Relaxed structures: MgSnP2O8

In MgSnP2O8, one P atom in 6 was replaced by Si, Ge or As. All runs used one cell of 36 atoms, in which the atoms and the lattice relaxed.

MgSnP2O8 (C2/m), relaxed in r2SCAN+D3(BJ):
{"group": "C2/m", "cell": {"a": 7.868, "b": 5.258, "c": 6.504, "beta": 91.04}, "sites": [["Mg", "2a", 0, 0, 0], ["O", "4i", 0.2452, 0, 0.0614], ["O", "4i", 0.2485, 0.5, 0.5456], ["O", "8j", 0.0323, 0.2582, 0.7401], ["P", "4i", 0.1494, 0.5, 0.7472], ["Sn", "2c", 0, 0, 0.5]]}

Si substituting for P in MgSnP2O8 (C2/m), 1 in 6, spin-polarized, relaxed in HSE06:
36
Lattice="-7.9832 -0.0015 -0.0359 3.8372 -2.6323 6.5676 -0.1529 5.272 6.552" pbc="T T T"
O -6.008 0.008 0.223
Si -5.169 0.005 1.683
O -0.352 1.341 1.69
O -4.289 1.364 1.679
O -6.142 0.007 2.935
Sn -0.073 0.008 3.291
O -2.043 0.005 3.617
O -6.031 2.639 3.614
O 0.155 -1.375 4.83
O -3.842 -1.273 4.79
O -3.782 1.266 4.85
P -2.901 -0.029 4.887
O 0.194 1.384 4.886
P -6.888 2.665 4.88
O -6.097 2.759 6.147
O -2.107 -0.125 6.153
Mg -4.13 2.628 6.547
Mg -0.246 5.263 6.548
Mg -0.148 0.023 6.581
O 1.788 0.037 6.969
O -2.197 2.595 6.953
P 2.585 -0.005 8.219
O -4.45 1.236 8.249
P -1.406 2.642 8.209
O -4.448 3.914 8.211
O -0.51 3.93 8.246
O -0.462 1.396 8.284
O 1.769 -0.004 9.517
O -2.238 2.641 9.497
Sn -0.216 0.007 9.822
Sn -4.228 2.626 9.778
O 1.776 2.631 10.155
O -3.99 1.285 11.357
O 0.024 1.357 11.377
P 0.929 2.637 11.43
O 1.707 2.639 12.693

Si substituting for P in MgSnP2O8 (C2/m), 1 in 6, spin-polarized, relaxed in PBEsol:
36
Lattice="-7.9541 -0.0007 -0.053 3.8375 -2.6365 6.5665 -0.1389 5.2761 6.5409" pbc="T T T"
O -5.99 0.01 0.201
Si -5.168 0.007 1.622
O -0.321 1.339 1.675
O -6.068 0.007 2.957
Sn -0.048 -0.001 3.282
O -2.044 0.005 3.596
O -6.031 2.641 3.574
O -3.847 -1.275 4.791
O 0.143 -1.372 4.857
P -2.9 -0.026 4.876
O -3.785 1.279 4.856
O 0.171 1.374 4.898
P -6.884 2.668 4.854
O -6.1 2.752 6.149
O -2.12 -0.109 6.174
Mg -4.103 2.651 6.527
Mg -0.18 5.271 6.533
Mg -0.129 -0.006 6.568
O 1.822 0.046 6.937
O -2.152 2.582 6.913
O -0.402 -1.274 8.219
P 2.614 -0.003 8.208
O -4.387 1.248 8.206
P -1.369 2.637 8.191
O -4.385 3.923 8.17
O -0.469 3.934 8.219
O -0.414 1.386 8.255
O 1.81 -0.001 9.527
O -2.189 2.637 9.5
Sn -4.201 2.643 9.746
Sn -0.195 -0.004 9.802
O 1.755 2.632 10.117
O -3.99 1.288 11.334
O 0.025 1.344 11.384
P 0.942 2.634 11.429
O 1.736 2.633 12.695

Si substituting for P in MgSnP2O8 (C2/m), 1 in 6, spin-polarized, relaxed in r2SCAN:
36
Lattice="-7.9435 -0.0013 -0.0553 3.8343 -2.6351 6.5284 -0.1361 5.2765 6.5029" pbc="T T T"
O -5.969 0.009 0.186
Si -5.137 0.006 1.628
O -0.321 1.343 1.664
O -6.076 0.007 2.916
Sn -0.057 0.005 3.264
O -2.039 0.004 3.582
O -6.012 2.642 3.564
O 0.144 -1.374 4.818
O -3.839 -1.274 4.76
O -3.774 1.27 4.825
P -6.867 2.67 4.835
P -2.895 -0.031 4.856
O 0.18 1.383 4.868
O -2.108 -0.127 6.135
O -6.08 2.765 6.113
Mg -0.125 0.013 6.528
Mg -4.091 2.636 6.486
Mg -0.208 5.269 6.494
O 1.82 0.041 6.895
O -2.146 2.59 6.87
P -1.361 2.641 8.134
O -4.382 3.923 8.122
O -0.405 -1.274 8.171
P 2.613 -0.004 8.152
O -4.382 1.242 8.159
O -0.415 1.393 8.208
O -0.464 3.932 8.172
O -2.188 2.641 9.431
O 1.804 -0.003 9.459
Sn -0.19 0.002 9.748
Sn -4.189 2.635 9.69
O 1.767 2.633 10.072
O -3.973 1.287 11.27
O 0.029 1.354 11.312
P 0.937 2.638 11.364
O 1.721 2.638 12.626

Si substituting for P in MgSnP2O8 (C2/m), 1 in 6, spin-polarized, relaxed in r2SCAN+D3(BJ):
36
Lattice="-7.8968 -0.0011 -0.0649 3.82 -2.6308 6.4889 -0.1273 5.2682 6.4587" pbc="T T T"
O -5.926 0.009 0.164
Si -5.095 0.006 1.603
O -0.3 1.34 1.645
O -6.023 0.008 2.899
Sn -0.051 0.005 3.242
O -2.034 0.004 3.55
O -5.984 2.639 3.527
O -3.826 -1.273 4.731
O 0.133 -1.371 4.795
P -2.883 -0.031 4.826
O -3.761 1.268 4.795
O 0.169 1.38 4.843
P -6.833 2.667 4.8
O -2.099 -0.127 6.106
O -6.048 2.763 6.079
Mg -4.057 2.63 6.435
Mg -0.115 0.014 6.481
O 1.832 0.043 6.833
O -2.111 2.585 6.805
O -0.377 -1.271 8.107
P 2.621 -0.003 8.092
O -4.329 1.241 8.089
O -0.385 1.39 8.144
P -1.331 2.636 8.07
O -4.332 3.917 8.055
O -0.436 3.927 8.109
O 1.817 -0.003 9.401
O -2.153 2.637 9.369
Sn -4.153 2.632 9.619
Sn -0.177 0.001 9.681
O 1.757 2.629 10.002
O -3.953 1.285 11.196
O 0.027 1.35 11.243
P 0.933 2.634 11.296
O 1.713 2.634 12.56
Mg 3.622 2.632 12.936

Ge substituting for P in MgSnP2O8 (C2/m), 1 in 6, spin-polarized, relaxed in HSE06:
36
Lattice="-8.0129 -0.0001 -0.0438 3.8585 -2.6462 6.5741 -0.1479 5.3051 6.5572" pbc="T T T"
O -6.098 0.008 0.081
Ge -5.2 0.005 1.636
O -0.366 1.339 1.693
O -6.191 0.012 3.02
Sn -0.099 0.009 3.303
O -2.065 0.007 3.613
O -6.04 2.659 3.617
O 0.143 -1.393 4.825
O -3.865 -1.271 4.779
P -2.918 -0.033 4.888
O -3.786 1.273 4.857
O 0.203 1.401 4.903
P -6.904 2.683 4.879
O -2.107 -0.136 6.146
O -6.107 2.786 6.146
Mg -0.128 0.08 6.588
Mg -4.123 2.595 6.55
Mg -0.299 5.297 6.557
O 1.819 0.057 6.979
O -2.178 2.596 6.958
O -0.389 -1.191 8.231
P 2.61 -0.006 8.235
P -1.397 2.665 8.221
O -4.399 3.859 8.192
O -4.435 1.219 8.264
O -0.431 1.438 8.304
O -0.519 3.969 8.251
O 1.796 0.003 9.534
O -2.227 2.654 9.51
Sn -0.195 0.031 9.837
Sn -4.222 2.622 9.79
O 1.804 2.649 10.175
O -3.997 1.283 11.357
O 0.039 1.369 11.383
P 0.932 2.662 11.434
O 1.688 2.666 12.712

Ge substituting for P in MgSnP2O8 (C2/m), 1 in 6, spin-polarized, relaxed in PBEsol:
36
Lattice="-7.9848 -0.0006 -0.0623 3.8599 -2.6481 6.5757 -0.1319 5.3047 6.5476" pbc="T T T"
O -6.067 0.007 0.039
Ge -5.209 0.007 1.575
O -0.333 1.333 1.677
O -6.118 0.014 3.047
Sn -0.076 0 3.296
O -2.064 0.004 3.594
O -6.038 2.662 3.582
O -3.875 -1.274 4.78
O 0.133 -1.385 4.86
P -2.917 -0.035 4.878
O -3.784 1.283 4.865
O 0.182 1.393 4.918
P -6.902 2.688 4.855
O -2.119 -0.131 6.169
O -6.111 2.785 6.152
Mg -4.091 2.617 6.527
Mg -0.236 5.297 6.54
Mg -0.105 0.049 6.574
O 1.856 0.066 6.949
O -2.131 2.581 6.92
O -0.337 -1.202 8.209
P 2.64 -0.005 8.224
O -4.369 1.228 8.222
P -1.358 2.657 8.203
O -4.335 3.869 8.154
O -0.474 3.969 8.226
O -0.382 1.424 8.276
O 1.839 0.005 9.545
O -2.178 2.648 9.512
Sn -0.172 0.02 9.819
Sn -4.196 2.638 9.757
O 1.782 2.648 10.141
O -3.999 1.288 11.339
O 0.042 1.354 11.397
P 0.947 2.656 11.439
O 1.72 2.657 12.718

Ge substituting for P in MgSnP2O8 (C2/m), 1 in 6, spin-polarized, relaxed in r2SCAN:
36
Lattice="-7.9723 -0.001 -0.064 3.8554 -2.6481 6.5384 -0.1298 5.3062 6.51" pbc="T T T"
O -6.05 0.007 0.035
Ge -5.172 0.005 1.582
O -0.333 1.338 1.666
O -6.123 0.013 3.006
Sn -0.084 0.006 3.278
O -2.06 0.004 3.579
O -6.02 2.663 3.57
O -3.863 -1.273 4.75
O 0.135 -1.389 4.821
O -3.775 1.276 4.832
P -6.883 2.688 4.836
P -2.912 -0.037 4.856
O 0.189 1.401 4.886
O -2.108 -0.142 6.128
O -6.09 2.792 6.114
Mg -0.104 0.061 6.534
Mg -4.081 2.606 6.488
Mg -0.259 5.297 6.501
O 1.853 0.06 6.907
O -2.126 2.59 6.878
P -1.351 2.661 8.148
O -4.332 3.867 8.108
O -0.341 -1.201 8.161
P 2.638 -0.006 8.17
O -4.366 1.223 8.176
O -0.383 1.431 8.23
O -0.47 3.967 8.179
O -2.176 2.652 9.445
O 1.831 0.003 9.479
Sn -4.182 2.629 9.704
Sn -0.169 0.025 9.766
O 1.793 2.648 10.098
O -3.981 1.285 11.278
O 0.045 1.364 11.327
P 0.942 2.66 11.375
O 1.705 2.662 12.652

Ge substituting for P in MgSnP2O8 (C2/m), 1 in 6, spin-polarized, relaxed in r2SCAN+D3(BJ):
36
Lattice="-7.9244 -0.0003 -0.0728 3.84 -2.6431 6.4997 -0.1219 5.2982 6.4679" pbc="T T T"
O -6.005 0.006 0.012
Ge -5.132 0.006 1.559
O -0.312 1.336 1.648
O -6.069 0.014 2.991
Sn -0.079 0.006 3.257
O -2.055 0.002 3.547
O -5.992 2.661 3.534
O -3.85 -1.273 4.724
O 0.124 -1.385 4.799
P -2.9 -0.037 4.828
O -3.762 1.274 4.802
P -6.849 2.685 4.802
O 0.177 1.398 4.86
O -2.099 -0.141 6.1
O -6.057 2.789 6.081
Mg -4.048 2.602 6.44
Mg -0.094 0.064 6.49
O 1.864 0.061 6.847
O -2.092 2.587 6.815
O -4.283 3.863 8.046
O -0.316 -1.198 8.101
P 2.644 -0.004 8.112
O -4.314 1.224 8.109
P -1.321 2.657 8.086
O -0.442 3.963 8.119
O -0.355 1.428 8.168
O 1.842 0.003 9.422
O -2.141 2.649 9.386
Sn -4.147 2.626 9.636
Sn -0.157 0.026 9.702
O 1.782 2.644 10.03
O -3.962 1.285 11.206
O 0.043 1.36 11.262
P 0.937 2.656 11.311
O 1.696 2.659 12.588
Mg 3.59 2.651 12.955

As substituting for P in MgSnP2O8 (C2/m), 1 in 6, relaxed in HSE06:
36
Lattice="-7.9933 0.0001 0.0096 3.8046 -2.6487 6.6229 -0.1921 5.2979 6.6279" pbc="T T T"
Mg -0.076 0.002 0.018
O -6.15 0 0.293
As -5.285 -0.002 1.665
O -0.375 1.357 1.764
O -6.153 0 3.098
Sn -0.134 0.001 3.336
O -2.104 0.001 3.621
O -6.066 2.65 3.642
O 0.147 -1.381 4.867
O -3.845 -1.265 4.866
P -2.921 -0.001 4.923
O -3.828 1.28 4.877
O 0.167 1.378 4.886
P -6.895 2.643 4.934
O -2.089 0.008 6.153
O -6.078 2.634 6.173
Mg -0.179 0.066 6.636
Mg -4.171 2.581 6.642
O 1.731 0.015 7.091
O -2.263 2.635 7.091
P 2.53 -0.005 8.342
P -1.465 2.657 8.343
O -0.482 -1.268 8.353
O -4.52 1.244 8.408
O -0.523 1.406 8.397
O -4.478 3.914 8.36
O -0.567 3.943 8.387
O 1.706 0.007 9.635
O -2.288 2.643 9.637
Sn -0.276 0.031 9.953
Sn -4.267 2.617 9.965
O 1.741 2.648 10.274
O -4.021 1.259 11.508
O -0.025 1.377 11.496
P 0.882 2.656 11.546
O 1.663 2.658 12.809

As substituting for P in MgSnP2O8 (C2/m), 1 in 6, relaxed in PBEsol:
36
Lattice="-7.9691 0.0001 -0.026 3.8225 -2.6544 6.6115 -0.1622 5.3091 6.5986" pbc="T T T"
Mg -0.071 0.003 0.009
O -6.098 -0.001 0.227
As -5.251 -0.002 1.625
O -0.333 1.354 1.73
O -6.092 0.001 3.095
Sn -0.122 0.001 3.32
O -2.113 -0.003 3.572
O -6.062 2.66 3.575
O 0.137 -1.376 4.876
O -3.843 -1.277 4.857
P -2.909 -0.003 4.901
O -3.828 1.287 4.861
O 0.155 1.378 4.887
P -6.872 2.651 4.895
O -7.813 3.925 4.858
O -2.077 0.01 6.142
O -6.055 2.639 6.145
Mg -0.146 0.061 6.6
Mg -4.127 2.591 6.588
O 1.781 0.015 7.042
O -2.203 2.642 7.025
O -0.409 -1.265 8.293
P 2.577 -0.006 8.305
O -4.438 1.252 8.328
O -0.453 1.403 8.335
P -1.406 2.663 8.289
O -4.393 3.917 8.283
O -0.495 3.957 8.325
O 1.771 0.004 9.625
O -2.21 2.65 9.609
Sn -0.233 0.031 9.908
Sn -4.212 2.623 9.902
O 1.75 2.652 10.216
O -0.005 1.372 11.477
P 0.912 2.661 11.516
O 1.693 2.663 12.789

As substituting for P in MgSnP2O8 (C2/m), 1 in 6, relaxed in r2SCAN:
36
Lattice="-7.951 0.0001 -0.0244 3.8126 -2.6532 6.5741 -0.163 5.3066 6.562" pbc="T T T"
Mg -0.07 0.003 0.007
O -6.084 -0.001 0.225
As -5.232 -0.002 1.61
O -0.335 1.358 1.723
O -6.085 0.001 3.059
Sn -0.121 0.001 3.301
O -2.101 -0.002 3.567
O -6.042 2.658 3.571
O 0.139 -1.38 4.846
O -3.833 -1.272 4.827
O -3.817 1.282 4.832
O -7.794 3.918 4.829
P -2.907 -0.003 4.88
O 0.156 1.381 4.857
P -6.861 2.649 4.875
O -2.078 0.009 6.114
O -6.046 2.638 6.118
Mg -0.148 0.06 6.564
Mg -4.119 2.591 6.553
O 1.779 0.014 6.997
O -2.195 2.641 6.982
P -1.4 2.661 8.237
O -4.389 3.92 8.241
O -0.415 -1.269 8.25
P 2.574 -0.006 8.252
O -4.433 1.248 8.285
O -0.457 1.406 8.292
O -0.497 3.95 8.282
O -2.214 2.648 9.542
O 1.759 0.005 9.557
Sn -4.204 2.622 9.848
Sn -0.233 0.031 9.854
O 1.751 2.651 10.173
O -0.005 1.376 11.411
P 0.904 2.66 11.458
O 1.684 2.661 12.724

As substituting for P in MgSnP2O8 (C2/m), 1 in 6, relaxed in r2SCAN+D3(BJ):
36
Lattice="-7.8998 0 -0.0393 3.8005 -2.6496 6.5293 -0.1494 5.2991 6.5096" pbc="T T T"
Mg -0.069 0.003 0.007
O -6.028 -0.001 0.189
As -5.183 -0.002 1.576
O -0.31 1.355 1.699
O -6.027 0.001 3.03
Sn -0.114 0 3.275
O -2.093 -0.003 3.53
O -6.009 2.656 3.527
O 0.13 -1.377 4.819
O -3.818 -1.271 4.791
P -2.894 -0.003 4.845
O -3.802 1.281 4.795
O 0.146 1.379 4.827
P -6.822 2.646 4.833
O -7.754 3.914 4.786
O -2.069 0.009 6.08
O -6.012 2.634 6.077
Mg -0.134 0.059 6.511
Mg -4.08 2.587 6.493
O 1.797 0.013 6.925
O -2.152 2.638 6.902
O -0.38 -1.267 8.176
P 2.588 -0.007 8.181
O -4.37 1.247 8.2
O -0.419 1.403 8.215
P -1.36 2.657 8.158
O -4.329 3.915 8.159
O -0.458 3.945 8.206
O 1.778 0.004 9.488
O -2.169 2.645 9.466
Sn -0.213 0.031 9.775
Sn -4.159 2.618 9.762
O 1.746 2.646 10.092
O -0.001 1.373 11.332
P 0.906 2.656 11.381
O 1.683 2.657 12.646
